Relaxed structures: amorphous Zr47Ti31Hf11Y11 oxide

A learned potential made each cell by melting and quenching, and DFT then relaxed it at 0 K.

A cell of the glass, with its volume free (Hf4O66Ti10Y4Zr16), relaxed in r2SCAN+rVV10:
100
Lattice="10.6258 0 0 0 10.6258 0 0 0 10.6258" pbc="T T T"
Hf 2.77 5.197 0.189
O 6.939 9.725 0.248
O 3.444 9.075 0.348
O 7.162 1.97 0.451
Ti 0.724 2.673 0.745
Zr 5.192 2.775 0.698
O 0.627 6.135 0.719
O 5.83 7.309 0.656
Zr 1.429 8.085 0.739
O 9.594 3.08 1.065
O 8.333 7.398 1.279
Zr 5.146 9.332 1.294
O 7.692 4.618 1.428
O 4.479 4.769 1.42
Hf 8.086 0.323 1.525
Ti 7.001 6.289 1.611
O 1.698 3.941 1.731
O 2.757 6.614 1.703
O 9.784 9.921 2.037
O 0.946 1.438 2.092
O 5.7 0.483 2.218
O 3.784 2.233 2.151
O 0.629 7.953 2.746
O 6.228 3.07 2.775
Zr 4.404 6.153 2.941
O 4.632 8.273 2.912
Zr 1.047 5.867 2.998
Hf 8.334 3.565 3.07
O 2.563 10.002 3.133
O 8.398 1.524 3.196
O 9.553 5.708 3.239
Y 8.985 8.04 3.24
O 7.448 9.689 3.176
O 6.553 6.429 3.338
Ti 5.209 1.75 3.436
Zr 2.212 2.52 3.398
Zr 0.607 10.322 3.436
O 2.212 4.356 4.144
O 2.873 6.795 4.182
O 10.105 3.504 4.275
Zr 3.367 8.772 4.513
Ti 7.769 0.224 4.588
O 0.912 1.335 4.659
O 3.732 1.967 4.677
O 4.738 5.077 4.66
O 9.548 9.857 4.711
O 7.635 4.292 4.878
O 6.174 1.178 4.953
O 0.747 6.082 5.095
Zr 9.579 5.39 5.349
O 1.441 9.173 5.422
O 8.338 7.038 5.503
O 5.31 7.815 5.463
Zr 6.276 6.006 5.555
Ti 10.302 2.27 5.737
O 4.213 10.093 5.797
Zr 2.767 5.384 5.903
O 8.583 1.621 5.973
O 7.279 9.657 6.002
Zr 4.47 1.474 6.551
Y 9.231 8.851 6.631
Ti 5.651 9.221 6.71
O 9.497 3.97 6.762
O 2.78 7.334 6.752
Ti 7.762 3.241 6.882
O 3.587 3.517 6.97
O 4.597 5.912 7.069
O 0.638 2.215 7.207
Ti 1.526 8.678 7.16
O 6.923 4.938 7.267
O 6.005 2.566 7.448
O 0.105 7.37 7.466
O 1.578 4.992 7.581
O 5.53 0.082 7.788
O 0.259 9.98 7.832
O 3.05 1.219 7.945
Hf 2.002 3.05 8.339
Zr 5.078 4.351 8.297
O 5.646 8.048 8.262
O 2.984 9.134 8.328
Ti 3.889 7.307 8.37
O 8.346 9.439 8.546
O 8.301 2.603 8.567
Y 7.088 0.727 9.145
Zr 0.228 6.072 9.142
O 8.852 5.633 9.468
O 4.284 5.933 9.519
Ti 10.177 9.878 9.547
O 2.12 6.965 9.606
Zr 2.95 0.139 9.683
O 3.673 3.5 9.777
Y 7.64 7.816 9.791
O 6.27 4.044 9.94
O 1.003 4.173 9.853
O 1.592 1.742 9.998
O 10.141 8.081 10.039
Zr 8.278 3.783 10.216
O 9.171 0.528 10.361
O 4.695 0.922 10.391
O 1.162 9.931 10.493

A cell of the glass, with its volume free (Hf3O66Ti11Y4Zr16), relaxed in r2SCAN+rVV10:
100
Lattice="10.8156 0 0 0 10.8156 0 0 0 10.8156" pbc="T T T"
O 5.824 0.86 0.024
O 9.217 2.794 0.056
O 5.071 9.185 0.318
O 9.821 5.489 0.384
O 6.773 3.077 0.495
Zr 3.566 5.27 0.742
O 10.375 7.948 1.072
O 7.677 8.046 1.112
Zr 0.969 9.436 1.312
Y 0.104 3.814 1.391
O 5.32 6.208 1.467
Ti 5.716 2.104 1.644
O 7.839 5.084 1.626
O 3.957 1.202 1.782
O 2.978 9.418 1.782
Ti 4.725 10.243 1.758
O 2.147 4.269 1.878
Y 8.278 10.106 1.933
O 4.586 3.691 1.956
O 10.402 10.571 2.139
Zr 8.95 6.754 2.223
O 6.302 0.435 2.45
O 1.246 1.809 2.369
Ti 2.867 2.63 2.469
Zr 6.151 4.895 2.847
O 8.664 1.17 3.075
O 10.529 5.828 3.131
O 6.603 2.91 3.217
O 5.076 9.111 3.181
O 3.377 6.385 3.285
Hf 3.172 8.32 3.522
O 8.822 8.446 3.463
O 1.204 8.784 3.456
O 10.412 3.275 3.574
Zr 10.578 1.169 3.697
O 7.495 6.133 3.901
O 3.248 2.598 4.197
Zr 7.295 1.46 4.495
Ti 10.789 4.731 4.541
O 5.298 5.07 4.777
O 7.306 10.126 4.799
O 3.318 10.032 4.851
O 10.311 10.147 4.968
O 5.278 0.978 5.122
Ti 2.983 1.071 5.23
O 1.654 4.739 5.19
Ti 8.803 8.954 5.212
O 1.143 1.195 5.322
Zr 3.362 5.738 5.27
Zr 5.372 9.635 5.326
O 2.446 7.592 5.44
Ti 0.962 8.758 5.374
Ti 6.631 6.309 5.536
O 5.254 7.592 5.548
O 9.267 1.787 5.569
O 10.41 7.65 5.732
O 9.635 4.792 6.021
O 7.996 7.557 6.232
O 6.919 2.457 6.319
Zr 10.458 0.527 6.85
O 3.399 1.438 6.874
O 7.063 5.212 6.946
O 1.201 9.74 6.93
O 8.757 10.036 6.947
Ti 5.449 1.491 7.034
Zr 8.523 3.411 7.22
O 5.2 10.301 7.189
Zr 9.565 6.484 7.329
O 3.656 5.727 7.378
O 4.882 2.884 7.998
O 0.711 6.659 8.124
O 1.095 1.311 8.241
O 9.388 1.869 8.216
O 6.668 0.744 8.545
Y 5.487 4.848 8.613
O 3.504 8.866 8.606
O 9.304 4.914 8.656
Zr 2.78 6.991 8.745
Zr 8.472 9.633 8.85
Y 2.826 2.533 8.939
Zr 1.818 10.147 8.917
O 10.408 10.32 8.858
O 7.356 3.363 9.003
O 9.261 7.744 8.982
O 6.634 8.731 9.216
Hf 5.122 10.198 9.268
O 3.462 0.516 9.453
Zr 10.566 1.453 9.94
O 4.437 6.581 9.88
O 7.037 5.801 9.954
Ti 7.335 1.717 10.054
Zr 0.028 6.899 10.132
O 1.4 8.48 10.1
O 3.974 3.994 10.155
O 1.06 2.899 10.381
O 8.494 0.205 10.525
Ti 8.233 4.486 10.505
O 1.908 6.003 10.469
O 1.117 0.127 10.779
Hf 6.162 7.416 10.809

A cell of the glass, with its volume free (Hf4O68Ti11Y4Zr16), relaxed in r2SCAN+rVV10:
103
Lattice="10.8907 0 0 0 10.8907 0 0 0 10.8907" pbc="T T T"
O 4.452 1.896 0.143
Zr 4.422 6.755 0.203
Ti 5.981 10.61 0.347
O 8.842 7.709 0.411
O 7.032 1.252 0.471
O 7.68 4.298 0.45
O 2.715 5.711 0.854
O 5.072 8.889 0.94
Hf 9.969 3.908 1.091
O 0.544 6.725 1.108
O 7.414 9.74 1.09
O 6.48 6.557 1.303
Y 8.917 0.704 1.377
O 10.305 9.45 1.442
O 2.808 3.024 1.806
O 0.222 1.053 1.888
O 2.08 8.805 1.859
Ti 6.748 8.276 1.966
O 5.844 3.3 2.096
O 5.316 0.184 2.19
O 9.081 5.503 2.194
Zr 9.896 7.335 2.3
Ti 0.955 10.237 2.319
Ti 2.058 6.836 2.358
O 3.957 7.24 2.401
O 2.617 0.305 2.498
Zr 4.438 2.007 2.512
O 8.832 2.798 2.456
Zr 7.075 4.777 2.72
O 0.26 3.78 2.759
Zr 3.875 9.46 2.811
Hf 1.418 2.208 3.043
O 8.135 7.86 3.225
O 8.147 0.159 3.336
O 5.926 8.871 3.543
O 0.525 7.35 3.566
O 2.448 5.601 3.779
O 5.71 5.685 3.806
Ti 6.429 0.078 3.983
O 0.467 10.15 4.054
O 3.168 2.177 4.247
O 5.862 1.761 4.35
Ti 9.465 3.376 4.268
O 2.904 8.376 4.406
O 7.937 4.326 4.487
O 4.438 10.616 4.538
Hf 4.277 6.762 4.607
O 0.323 1.906 4.762
Zr 7.515 8.254 5.211
Y 9.478 0.132 5.27
O 10.581 4.628 5.275
Ti 1.502 5.232 5.349
Zr 0.993 8.577 5.384
Ti 4.228 1.276 5.545
O 8.749 2.2 5.451
O 9.643 8.65 5.595
O 7.269 10.336 5.561
O 5.533 7.647 5.944
O 7.8 6.501 6.044
O 3.368 5.836 6.129
O 0.865 6.719 6.17
O 2.016 3.771 6.396
O 4.754 2.818 6.544
Zr 1.18 1.903 6.619
O 2.892 0.936 6.839
Y 7.053 3.08 6.793
Y 9.731 6.088 6.886
O 5.414 0.423 6.999
O 10.811 0.299 7.061
O 1.835 9.08 7.097
Zr 3.782 4.4 7.514
O 5.768 4.976 7.496
O 7.304 8.773 7.505
O 8.236 0.859 7.73
Hf 6.459 6.841 7.662
Ti 6.895 10.498 7.716
O 8.883 3.987 7.858
O 0.314 2.435 8.363
O 0.342 5.253 8.352
Zr 4.36 1.18 8.641
O 8.258 6.514 8.577
O 6.123 2.495 8.838
Zr 9.966 0.817 8.884
O 3.172 2.808 8.855
Ti 10.235 3.909 9.037
Zr 1.971 9.262 9.036
O 2.939 5.286 9.199
O 0.195 7.893 9.433
O 5.956 10.601 9.395
O 3.28 10.642 9.455
O 5.919 6.94 9.649
O 8.861 10.251 9.91
O 0.441 10.425 9.867
O 2.839 7.719 10.05
Zr 1.209 6.126 10.084
O 9.775 5.262 10.41
O 9.624 2.354 10.457
Zr 7.859 6.18 10.483
Ti 10.035 9.031 10.475
Zr 6.22 3.022 10.743
Zr 3.023 3.682 10.737
O 0.937 4.013 10.751
O 4.882 4.642 10.817

A cell of the glass, with its volume free (Hf4O66Ti10Y4Zr16), relaxed in r2SCAN+rVV10:
100
Lattice="10.7408 0 0 0 10.7408 0 0 0 10.7408" pbc="T T T"
Ti 3.653 3.763 0.106
O 2.497 0.306 0.228
O 4.855 9.963 0.214
O 2.235 4.859 0.445
O 5.705 7.48 0.486
O 8.653 8.476 0.566
Zr 0.911 1.612 0.722
O 7.889 5.501 0.803
O 4.879 4.759 1.031
Zr 6.73 9.283 1.134
Zr 4.321 0.857 1.409
O 0.743 7.302 1.426
O 0.217 10.446 1.395
O 2.911 2.573 1.516
Zr 9.498 6.811 1.51
Y 2.079 9.084 1.47
Zr 6.813 3.813 1.568
O 8.416 10.707 1.83
O 5.775 2.181 2.106
Hf 5.188 6.498 2.278
O 0.483 2.77 2.367
O 3.431 7.4 2.389
O 8.299 2.908 2.501
O 5.875 10.493 2.486
O 6.629 7.911 2.738
O 3.226 10.564 2.781
O 9.895 5.357 3.005
Zr 7.351 1.123 3.128
O 6.503 5.088 3.129
Ti 2.156 3.275 3.347
O 9.568 7.931 3.293
O 2.398 4.993 3.375
Y 10.129 10.07 3.615
O 1.648 8.728 3.741
Hf 9.791 3.395 3.805
O 3.603 2.563 4.224
O 7.899 10.104 4.192
O 9.198 1.478 4.33
Zr 2.666 6.813 4.282
O 4.761 6.35 4.372
Ti 6.655 8.826 4.388
Ti 2.799 9.998 4.446
O 1.291 0.444 4.503
Hf 9.687 6.534 4.742
O 4.934 9.265 4.715
O 0.866 3.115 4.827
O 6.431 1.551 5.053
O 8.565 4.664 5.063
Zr 6.543 5.41 5.142
O 7.577 7.294 5.121
O 0.866 6.575 5.275
O 3.635 0.326 5.833
Zr 4.68 2.137 5.81
O 3.082 8.322 5.887
O 9.894 9.739 5.939
Ti 1.18 1.509 6.017
Y 8.263 0.607 6.21
O 5.413 4.031 6.315
O 6.84 9.541 6.334
O 2.98 5.456 6.639
O 9.337 6.787 6.78
Hf 4.835 9.676 6.792
O 10.275 1.607 6.853
O 6.131 6.434 6.932
O 2.6 2.475 6.979
O 1.451 0.022 7.155
Zr 7.688 7.954 7.426
O 0.295 4.057 7.593
Zr 2.37 7.503 7.578
Ti 10.609 9.747 7.644
O 5.164 0.895 7.746
Ti 2.142 4.226 7.714
Ti 4.886 5.317 7.731
O 0.515 8.098 8.085
O 8.052 1.709 8.175
Zr 10.171 5.86 8.338
O 3.393 9.357 8.291
O 5.933 8.694 8.421
O 8.838 9.45 8.394
O 4.031 6.779 8.51
Zr 10.052 2.418 8.739
O 1.512 5.886 8.732
Y 2.813 0.821 8.802
O 3.559 4.094 8.919
O 9.009 4.209 8.911
O 8.165 6.654 8.989
O 5.954 4.966 9.102
O 0.061 0.085 9.256
Zr 6.455 1.532 9.357
O 1.32 2.451 9.582
Ti 7.625 5.083 9.756
Zr 4.546 8.28 9.794
O 7.256 0.019 10.333
O 4.52 2.005 10.278
O 7.092 3.163 10.402
O 10.342 6.087 10.401
O 2.541 7.863 10.362
Zr 9.309 10.365 10.605
O 9.72 1.771 10.701
Ti 1.444 6.374 10.696

A cell of the glass, with its volume free (Hf4O65Ti11Y2Zr16), relaxed in r2SCAN+rVV10:
98
Lattice="10.675 0 0 0 10.675 0 0 0 10.675" pbc="T T T"
O 9.054 6.198 0.276
O 7.624 4.358 0.385
Hf 0.249 7.181 0.381
O 3.36 10.503 0.544
O 2.402 2.506 0.654
O 10.233 2.823 0.889
O 1.845 8.145 0.988
Zr 5.375 0.107 1.134
Ti 9.494 4.4 1.235
Y 8.9 10.415 1.183
O 0.676 0.155 1.417
Zr 6.426 3.032 1.382
Ti 7.122 6.236 1.399
O 3.081 4.821 1.559
O 9.856 8.47 1.62
O 0.302 5.562 1.804
O 5.548 7.226 1.772
O 6.736 9.651 2.019
O 7.637 1.511 2.246
O 4.866 1.919 2.178
Zr 2.224 9.646 2.188
O 6.123 4.868 2.442
Zr 3.084 2.853 2.507
Zr 4.212 5.951 2.722
O 8.012 6.955 2.736
O 8.776 4.199 2.805
O 4.267 10.131 2.852
O 3.458 7.81 3.054
Zr 5.599 8.577 3.454
O 2.322 1.258 3.556
Ti 0.846 5.615 3.561
Zr 9.311 8.243 3.633
O 9.111 10.238 3.556
O 1.643 3.691 3.843
O 0.631 7.442 3.836
O 4.305 4.061 3.867
Zr 7.729 1.024 4.13
O 2.61 5.894 4.349
O 2.025 9.641 4.315
O 9.616 2.134 4.468
O 7.135 3.069 4.534
O 5.53 6.534 4.457
Ti 6.113 4.652 4.63
O 7.283 8.639 4.635
O 5.898 0.444 4.683
O 10.276 5.133 4.702
Zr 3.877 0.226 4.905
Zr 0.879 2.052 4.899
Ti 8.884 3.964 4.911
Hf 2.646 7.875 4.998
O 4.412 8.851 5.247
O 7.645 5.392 5.44
Zr 3.174 4.312 5.643
O 9.279 7.543 5.695
O 3.452 2.161 5.755
Zr 7.182 7.37 6.149
O 5.192 4.439 6.217
O 1.469 3.473 6.467
O 0.822 1.022 6.645
O 9.468 3.54 6.623
O 1.353 7.968 6.644
O 3.247 6.052 6.847
O 3.03 10.54 6.788
Ti 10.063 7.439 7.334
O 9.909 9.489 7.327
O 0.424 5.808 7.502
Zr 1.239 9.831 7.534
Hf 2.601 1.887 7.639
O 5.74 7.059 7.637
O 7.193 9.041 7.559
O 7.446 1.34 7.724
Ti 0.02 4.038 7.842
Ti 4.936 5.475 7.929
O 8.482 6.738 8.024
O 3.763 3.614 8.19
Hf 2.143 6.802 8.445
Zr 8.481 10.541 8.366
O 6.561 4.617 8.515
O 4.219 1.077 8.718
O 2.851 8.676 8.678
Y 5.909 2.463 8.776
O 1.283 2.978 8.979
O 1.79 0.378 9.098
O 0.342 7.908 9.093
O 9.458 4.279 9.176
Ti 6.587 8.348 9.214
O 3.882 5.978 9.349
Ti 8.04 5.408 9.363
Ti 3.598 10.162 9.429
O 9.667 0.64 9.862
O 5.282 9.453 9.944
O 1.471 5.663 10.01
O 7.907 9.352 9.998
Zr 3.004 4.171 10.189
O 6.77 6.78 10.195
Zr 0.7 1.498 10.6
O 6.481 1.401 10.662
O 4.961 3.585 10.662

A cell of the glass, with its volume free (Hf4O66Ti10Y4Zr16), relaxed in r2SCAN+rVV10:
100
Lattice="10.6558 0 0 0 10.6558 0 0 0 10.6558" pbc="T T T"
Ti 5.681 3.607 0.121
Zr 9.512 4.819 0.062
O 4.485 4.942 0.093
O 1.555 9.803 0.084
Ti 1.097 7.827 0.38
O 7.402 4.134 0.457
O 6.963 9.169 0.74
O 0.109 3.386 0.811
O 0.372 6.101 0.774
O 2.83 7.334 0.912
O 8.796 0.368 1.019
O 8.513 7.128 0.995
O 3.945 10.164 1.118
Ti 2.151 0.361 1.445
Y 6.451 0.499 1.5
O 2.794 2.106 1.631
O 10.478 8.477 1.557
O 0.395 1.125 1.796
O 9.042 4.951 2.049
O 5.475 3.523 2.077
Y 4.371 5.907 2.185
O 5.134 8.005 2.208
Zr 7.145 7.855 2.393
Ti 7.424 4.161 2.456
Ti 10.121 6.593 2.482
Hf 1.118 3.119 2.599
O 6.572 5.834 2.688
O 7.69 2.171 2.854
O 2.897 4.453 2.985
O 2.13 10.094 2.973
O 4.943 0.687 3.095
Zr 9.286 0.699 3.093
Zr 3.909 9.283 3.155
O 7.6 9.837 3.215
O 0.466 4.985 3.254
Zr 4.117 2.493 3.413
O 8.767 7.244 3.691
O 0.623 7.373 3.863
O 10.351 2.297 3.974
O 2.228 2.081 4.095
O 3.351 7.239 4.113
O 7.966 4.323 4.264
Hf 1.891 5.767 4.416
O 10.491 10.236 4.385
O 6.46 7.849 4.647
O 8.283 0.819 5.033
O 5.397 2.724 5.016
O 4.645 9.723 4.964
O 5.247 5.543 5.118
Zr 9.986 8.337 5.142
Zr 7.424 2.62 5.224
Zr 7.268 6.019 5.243
Zr 6.802 9.866 5.194
Hf 0.84 1.234 5.366
O 2.771 4.293 5.602
Zr 4.519 7.368 5.971
O 0.728 5.743 6.152
O 8.95 6.7 6.226
O 2.551 0.807 6.338
O 8.432 9.317 6.255
O 7.132 4.238 6.591
O 6.474 0.671 6.772
Y 4.803 4.121 6.79
O 3.154 8.646 6.843
O 0.993 2.718 6.909
O 0.324 8.288 6.918
O 5.759 8.877 6.907
O 0.025 0.263 7.011
O 8.665 2.391 7.017
Zr 4.166 10.344 6.96
Ti 1.667 4.414 7.075
O 6.271 6.535 7.244
O 3.614 6.004 7.295
Hf 8.672 0.363 7.425
O 4.347 1.733 7.828
Zr 10.195 6.595 7.825
Ti 2.4 1.844 8.093
Ti 7.978 3.708 8.216
O 2.947 3.689 8.33
Ti 6.296 7.921 8.407
Zr 0.931 9.552 8.434
O 2.786 10.499 8.644
O 0.883 5.332 8.688
Ti 5.892 1.204 8.845
O 6.236 3.37 8.825
O 8.714 5.37 8.764
O 7.942 8.435 8.886
O 5.244 10.115 9.019
O 7.639 0.887 9.111
O 2.156 7.95 9.241
O 9.865 10.44 9.277
Y 3.079 5.933 9.373
O 1.272 1.647 9.513
O 4.873 7.518 9.538
O 10.419 7.932 9.52
O 9.203 3.038 9.55
Zr 3.7 9.126 10.066
Zr 10.185 1.555 10.502
O 5.441 1.746 10.615
Zr 8.837 9.005 10.639
